Relaxed structures: amorphous Si88Sr12 oxynitride with 26% N

A learned potential made each cell by melting and quenching, and DFT then relaxed it at 0 K.

A cell of the glass, with its volume free (N16O46Si33Sr4), relaxed in r2SCAN+rVV10:
99
Lattice="11.4141 0 0 0 11.4141 0 0 0 11.4141" pbc="T T T"
Si 3.518 5.801 0.223
O 10.147 2.897 0.526
N 2.074 4.832 0.537
O 7.603 9.764 0.453
O 0.819 1.137 0.921
Si 6.144 10.426 0.85
O 5.072 9.224 0.991
O 2.395 9.835 1.149
Si 3.507 8.738 1.17
N 5.497 2.454 1.388
Si 11.269 2.195 1.526
N 4.439 5.525 1.641
Sr 0.358 10.523 2.037
Si 4.83 3.896 2.156
Si 2.009 4.226 2.153
O 0.616 3.433 2.315
O 6.286 11.275 2.268
O 3.33 3.304 2.505
Si 6.3 1.438 2.644
O 3.533 7.942 2.62
O 10.378 1.4 2.686
O 7.811 1.986 2.72
Si 3.706 6.399 2.993
N 2.22 5.574 3.24
O 5.946 4.244 3.303
Si 9.148 1.86 3.622
O 10.965 5.772 3.598
O 5.636 1.586 4.159
O 9.466 3.374 4.16
O 4.673 6.304 4.284
O 8.161 9.241 4.319
O 10.688 10.031 4.252
Si 1.031 5.751 4.41
Si 5.931 5.326 4.542
Si 10.447 4.556 4.592
N 8.897 0.736 4.889
N 7.274 6.327 4.922
Si 9.283 10.395 4.868
O 0.578 4.23 5.093
Si 7.475 8.069 5.215
O 4.515 10.949 5.314
Si 5.369 0.893 5.605
O 1.214 6.702 5.662
O 6.051 8.696 5.652
O 5.663 4.385 5.81
O 9.784 5.457 5.772
O 3.372 8.567 5.978
Si 4.73 9.488 5.975
O 6.765 0.298 6.288
Si 8.373 6.031 6.265
Si 8.157 1.224 6.404
O 8.482 7.653 6.492
Sr 11.065 8.244 6.548
O 9.209 9.97 6.465
N 4.883 1.972 6.891
N 7.586 2.758 6.984
Si 5.979 3.373 7.005
N 10.276 3.204 7.394
O 1.78 10.052 7.409
O 0.492 0.955 7.503
Si 3.044 9.044 7.52
Sr 0.86 4.824 7.565
O 8.114 5.204 7.613
O 4.549 9.764 7.64
N 9.119 0.713 7.704
Si 8.768 3.715 7.933
Si 10.512 1.674 8.001
Si 9.176 10.458 8.035
Si 3.718 2.129 8.222
Si 1.533 0.015 8.281
O 2.99 0.706 8.317
N 3.072 3.663 8.308
O 5.741 4.218 8.374
O 10.655 6.739 8.55
O 10.678 9.949 8.508
O 2.809 8.031 8.707
Sr 6.087 11.331 8.776
N 8.071 9.979 9.166
Si 4.393 4.059 9.3
O 10.595 1.603 9.647
O 8.857 3.601 9.609
O 1.686 6.034 9.742
O 1.173 11.001 9.8
N 4.647 2.393 9.874
O 0.177 3.915 10.019
Si 11.375 9.949 10.018
Si 10.583 7.218 10.077
Si 2.042 7.616 10.095
Si 10.228 3.021 10.333
N 0.528 8.383 10.295
O 4.385 5.217 10.397
O 9.218 7.938 10.608
Si 8.663 9.487 10.657
Si 0.826 5.143 10.849
N 5.641 0.141 11.128
O 10.147 10.271 11.062
O 10.964 6.078 11.223
Si 5.173 1.682 11.296
N 3.142 7.471 11.398

A cell of the glass, with its volume free (N16O46Si33Sr4), relaxed in r2SCAN+rVV10:
99
Lattice="11.0067 0 0 0 11.0067 0 0 0 11.0067" pbc="T T T"
Si 2.942 1.694 0.039
O 3.363 3.252 0.19
O 7.154 6.118 0.206
O 9.742 0.812 0.437
O 0.443 7.362 0.454
O 3.81 8.953 0.745
O 6.224 2.414 0.781
O 2.451 5.585 0.884
Si 5.603 0.926 1.029
N 1.743 1.129 0.983
O 8.943 9.249 0.977
N 6.713 10.652 1.021
O 9.287 6.49 1.411
Si 7.799 5.864 1.686
N 8.121 4.273 1.85
Si 10.736 6.985 1.88
Si 9.611 1.218 1.987
Si 7.158 2.979 2.001
Si 1.267 1.932 2.323
O 10.681 2.324 2.411
Si 2.314 6.041 2.433
Si 3.72 8.845 2.369
O 8.159 1.736 2.458
Si 9.254 9.4 2.586
O 2.06 3.291 2.654
Si 6.322 10.196 2.664
O 3.041 10.278 2.7
N 5.417 0.718 2.8
O 7.028 6.703 2.792
N 2.485 7.736 2.824
N 0.625 5.87 2.887
O 9.871 10.894 2.917
N 10.555 8.32 2.957
N 5.301 8.825 3.061
O 6.212 3.179 3.347
N 7.715 9.382 3.366
O 3.314 5.248 3.46
O 1.444 1.089 3.778
Si 6.692 7.971 3.788
Si 1.089 8.19 3.832
Si 5.288 1.973 3.972
Si 2.745 3.81 4.032
Si 2.342 10.799 4.008
O 3.899 2.713 4.407
O 1.289 9.659 4.545
Sr 8.406 3.71 4.698
Si 0.535 5.624 4.699
O 0.979 7.169 5.101
O 3.471 10.972 5.145
N 1.546 4.233 5.177
O 6.058 1.517 5.33
O 6.894 7.521 5.27
Sr 10.39 0.089 5.577
O 10.293 2.405 5.673
N 10.244 5.129 5.665
Si 0.137 3.695 6.134
O 7.355 4.49 6.663
Si 3.432 10.609 6.705
Si 6.142 1.07 6.885
Sr 8.566 6.944 6.864
O 7.601 0.373 7.024
O 3.102 9.063 7.001
O 9.42 9.525 7.132
O 4.828 0.18 7.297
O 2.049 0.328 7.271
O 0.491 3.432 7.759
Si 6.402 3.924 7.782
O 4.845 4.439 7.775
O 6.219 2.321 7.877
O 3.674 6.723 7.876
O 6.885 9.137 7.899
Si 8.182 10.129 7.924
Si 3.13 8.157 8.361
Si 3.932 5.375 8.712
O 6.486 6.833 8.731
Si 1.661 0.436 8.84
N 0.075 1.035 9.095
O 1.716 7.936 9.135
Si 6.068 8.389 9.064
Si 0.729 2.726 9.209
O 10.129 7.111 9.196
O 2.342 1.897 9.336
O 7.062 4.392 9.266
O 2.542 4.844 9.279
N 4.45 8.872 9.272
N 8.494 10.555 9.588
O 2.44 10.354 9.709
Si 6.353 5.706 9.918
Si 0.251 7.99 9.919
O 4.772 5.601 10.118
O 10.951 9.605 10.101
Si 10.101 11 10.07
Sr 9.576 5.045 10.33
N 0.641 3.714 10.542
O 6.828 8.627 10.461
Si 3.845 9.964 10.495
Si 2.197 4.374 10.824
N 4.32 0.595 10.94
Si 7.763 9.819 10.991

A cell of the glass, with its volume free (N16O45Si32Sr5), relaxed in r2SCAN+rVV10:
98
Lattice="11.0991 0 0 0 11.0991 0 0 0 11.0991" pbc="T T T"
Si 8.238 7.611 0.05
O 0.799 1.747 0.122
Si 3.556 3.14 0.213
Sr 4.082 9.015 0.168
O 5.381 2.825 0.313
O 6.889 6.78 0.322
O 7.98 9.242 0.256
O 4.55 5.724 0.498
N 8.339 3.18 0.696
N 1.174 5.984 0.75
N 5.619 0.043 0.816
O 9.283 7.547 1.316
N 10.517 9.989 1.286
Si 6.712 3.166 1.398
Si 5.871 6.055 1.364
N 2.54 3.434 1.496
Si 9.084 9.233 1.549
Si 1.215 2.272 1.608
Si 1.401 4.752 1.786
N 0.116 3.522 1.958
Si 9.536 3.423 2.055
N 6.485 4.688 2.134
O 2.691 9.624 2.212
Si 5.542 0.603 2.41
O 5.365 7.097 2.486
Sr 0.717 7.987 2.469
O 1.47 1.005 2.558
N 6.547 1.99 2.632
O 9.075 4.807 2.77
O 4.002 0.812 2.902
O 8.183 9.246 2.919
Si 2.638 11.024 2.975
O 9.153 2.195 3.099
O 1.862 5.492 3.173
Si 7.628 4.995 3.482
O 6.174 10.765 3.545
Si 7.726 2.153 3.89
Si 6.987 9.496 4
Si 5.798 6.928 4.095
N 7.36 6.383 4.301
O 10.897 6.531 4.366
O 7.487 3.672 4.5
O 5.818 8.492 4.501
Si 1.14 5.75 4.607
O 2.271 10.754 4.583
O 11.054 9.293 4.662
O 4.663 6.007 4.829
O 7.756 1.277 5.242
O 1.033 4.289 5.304
O 7.847 9.74 5.35
Si 0.983 10.221 5.347
O 2.196 6.711 5.459
Sr 9.311 7.668 5.588
Si 3.606 6.155 6.06
Si 7.867 11.083 6.286
O 2.177 2.194 6.451
Si 1.828 3.763 6.609
O 3.16 4.728 6.77
N 0.926 10.778 6.917
Sr 7.135 3.536 7.065
O 4.366 7.191 7.054
O 6.429 11.094 7.102
O 5.226 2.381 7.215
Si 2.171 0.835 7.348
N 9.157 11.025 7.259
O 3.679 0.202 7.409
Si 5.16 0.884 7.665
O 9.357 5.381 7.7
O 7.002 6.658 7.709
O 10.478 8.623 7.742
O 0.708 3.894 7.792
Si 10.527 10.372 7.915
Si 5.466 7.168 8.267
Si 10.74 4.805 8.568
Si 8.178 6.068 8.684
O 1.698 1.295 8.811
O 5.074 5.74 8.999
N 0.344 6.254 9.01
O 7.988 2.328 9.15
Si 10.548 7.733 9.124
O 5.471 8.396 9.25
O 5.479 0.717 9.311
O 7.651 4.811 9.567
N 8.905 7.29 9.614
N 10.491 10.617 9.563
Sr 7.978 11.05 9.579
O 10.092 3.932 9.781
O 2.868 6.862 9.956
Si 8.546 3.473 10.095
O 3.323 4.142 10.061
Si 3.932 5.639 10.098
Si 1.876 0.927 10.348
Si 1.255 6.731 10.414
N 0.465 8.263 10.391
Si 5.026 1.088 10.806
N 3.402 1.53 10.826
O 1.801 10.462 10.776
Si 0.17 9.905 10.857

A cell of the glass, with its volume free (N16O46Si33Sr4), relaxed in r2SCAN+rVV10:
99
Lattice="11.049 0 0 0 11.049 0 0 0 11.049" pbc="T T T"
O 3.572 7.822 0.022
O 8.058 9.648 0.337
O 6.98 7.158 0.366
N 1.033 9.9 0.422
Si 8.861 2.227 0.554
Si 6.723 8.785 0.611
Si 4.41 1.637 0.988
O 3.068 0.719 1.145
O 10.06 3.2 1.058
O 3.229 5.501 1.056
O 4.042 3.189 1.231
Si 3.182 7.089 1.43
Si 1.634 0.066 1.466
O 1.447 3.7 1.551
O 1.648 7.457 1.775
O 8.015 1.813 1.901
Si 2.942 4.145 1.884
Si 0.821 8.836 1.868
Si 0.2 2.848 2.045
O 0.629 1.254 2.07
N 6.215 9.254 2.236
N 5.44 1.261 2.312
O 10.409 8.579 2.334
Sr 9.183 10.483 2.354
N 4.102 7.251 2.806
O 1.645 10.058 2.755
Si 6.929 1.919 3.074
Si 4.897 8.578 3.088
Si 5.754 10.787 3.05
O 2.993 4.069 3.509
N 10.716 3.312 3.633
O 4.547 9.979 3.864
N 6.977 0.404 3.963
N 7.631 3.187 4.052
O 9.358 1.077 4.269
Si 9.296 2.691 4.445
Si 10.609 4.859 4.362
N 9.136 5.438 4.547
O 6.184 5.569 4.634
Si 7.62 4.745 4.856
O 1.021 5.28 4.928
Si 2.504 4.442 5.014
O 8.868 9.86 5.15
Si 8.146 0.247 5.163
Sr 1.211 0.554 5.235
O 3.51 5.63 5.434
Si 5.034 6.096 5.684
O 4.934 7.723 5.793
O 0.385 9.377 5.779
O 9.659 2.873 6.017
O 2.442 3.136 5.958
Si 10.058 9.914 6.405
O 7.601 4.423 6.476
N 7.677 0.99 6.617
Sr 1.63 7.592 6.753
O 7.486 6.979 6.854
O 3.51 9.571 6.944
N 10.258 0.44 6.959
Si 9.216 1.728 7.17
O 5.41 5.496 7.169
Si 4.899 8.669 7.189
N 6.476 9.473 7.219
O 9.298 8.815 7.346
N 2.291 0.85 7.431
Si 7.034 5.552 7.466
Si 2.404 2.495 7.631
Si 7.78 8.378 7.616
Si 6.772 0.05 7.755
O 2.222 5.577 7.943
O 5.347 0.728 8.106
O 0.958 3.248 8.071
Si 2.685 10.472 8.126
O 10.693 5.843 8.27
O 8.87 2.709 8.46
Si 0.961 4.792 8.525
N 3.632 2.973 8.649
N 4.593 7.811 8.597
O 1.338 9.55 8.558
O 6.252 3.022 8.805
Si 4.954 2.046 9.01
N 7.458 5.274 9.1
O 7.724 10.95 9.07
O 7.786 7.941 9.185
Si 7.7 3.52 9.262
Sr 4.103 5.39 9.389
O 3.514 10.184 9.529
O 10.008 9.689 9.676
Si 10.803 6.284 9.894
Si 4.286 8.784 9.92
Si 0.486 9.308 9.946
Si 7.887 6.63 10.122
O 0.524 7.678 10.087
O 0.794 5.04 10.181
Si 8.813 10.625 10.228
O 5.058 1.519 10.583
O 9.386 6.312 10.66
O 5.589 9.366 10.7
O 7.887 3.27 10.832
N 9.45 0.831 11.036

A cell of the glass, with its volume free (N16O45Si32Sr5), relaxed in r2SCAN+rVV10:
98
Lattice="10.6475 0 0 0 10.6475 0 0 0 10.6475" pbc="T T T"
Sr 7.185 10.624 0.072
O 0.901 5.14 0.174
Si 0.221 3.686 0.342
N 7.433 5.727 0.265
O 6.649 8.324 0.322
N 4.79 0.39 0.578
O 1.261 10.064 0.62
Si 6.153 4.65 0.692
O 9.59 0.6 0.772
O 3.31 4.264 1.138
O 2.629 6.709 1.092
O 9.564 4.199 1.249
Si 6.629 6.997 1.194
O 0.709 2.467 1.332
N 5.234 6.011 1.317
Sr 9.829 6.817 1.636
O 6.365 3.459 1.808
Si 10.315 1.409 2.022
Si 3.677 5.704 2.005
Si 4.67 0.258 2.219
Si 1.686 9.91 2.2
O 6.174 10.013 2.513
O 3.251 10.02 2.568
O 8.97 2.129 2.734
Si 9.234 3.769 2.801
N 7.265 7.345 2.845
N 0.934 8.513 2.918
O 8.889 9.472 2.854
N 0.533 0.346 2.998
Si 5.44 3.043 3.135
N 4.599 1.619 3.167
Si 7.303 9.049 3.18
O 4.453 4.426 3.274
O 8.394 5.047 3.323
N 3.155 6.376 3.532
O 10.592 3.643 3.68
Si 10.366 9.601 3.704
O 0.514 6.117 3.816
Si 1.721 7.277 3.88
Si 7.549 6.203 4.168
O 6.54 2.998 4.391
Si 0.702 4.701 4.639
Si 3.733 5.097 4.738
O 7.167 9.316 4.742
O 2.242 4.242 4.834
O 6.269 5.577 4.918
Sr 3.243 1.864 5.307
N 10.176 9.639 5.324
Sr 8.283 1.185 5.383
O 8.399 6.874 5.393
N 1.793 7.891 5.5
O 4.627 8.713 5.517
O 4.578 3.881 5.575
Si 6.316 4.068 5.702
O 8.048 4.07 5.916
O 10.606 4.737 6.024
O 3.866 6.191 6.013
Si 6.083 9.355 5.954
Si 3.408 7.739 6.107
N 6.097 0.313 6.378
Si 0.394 8.689 6.388
Si 9.388 4.001 6.854
Si 8.204 7.352 6.965
O 6.869 8.35 7.01
N 9.623 2.357 7.105
O 6.112 3.87 7.353
N 9.795 7.864 7.427
O 1.603 1.933 7.641
O 1.241 9.35 7.61
O 4.169 1.599 7.693
O 3.449 8.103 7.685
Si 5.571 0.727 7.866
O 9.488 4.962 8.148
O 7.546 6.39 8.169
Si 0.058 2.008 8.277
Si 2.818 1.486 8.627
O 6.544 1.701 8.782
Si 6.439 3.339 8.819
Si 2.4 8.858 8.752
O 5.413 10.083 8.875
O 10.563 0.572 9.042
Sr 5.308 7.067 8.983
Si 10.304 7.738 9.067
N 2.787 10.556 9.163
Si 8.385 5.457 9.325
O 7.834 3.841 9.429
O 3.113 5.39 9.448
N 1.328 7.559 9.423
O 0.054 3.046 9.552
O 2.914 2.656 9.752
O 9.507 6.59 9.901
N 5.332 3.976 9.965
O 9.791 9.019 10.044
O 3.652 8.535 10.055
Si 4.179 10.084 10.057
Si 3.65 4.006 10.222
Si 2.008 6.266 10.316
Si 10.567 10.395 10.399
